Relaxed crystal structures

Y5Ga2Sb (I4/mcm), relaxed in r2SCAN:
{"group": "I4/mcm", "cell": {"a": 8.081, "c": 12.99}, "sites": [["Y", "4c", 0, 0, 0], ["Y", "16l", 0.155, 0.655, 0.1422], ["Ga", "8h", 0.353, 0.853, 0], ["Sb", "4a", 0, 0, 0.25]]}

YNiSb (F-43m), relaxed in r2SCANh:
{"group": "F-43m", "cell": {"a": 6.318}, "sites": [["Y", "4a", 0, 0, 0], ["Ni", "4c", 0.25, 0.25, 0.25], ["Sb", "4b", 0.5, 0.5, 0.5]]}
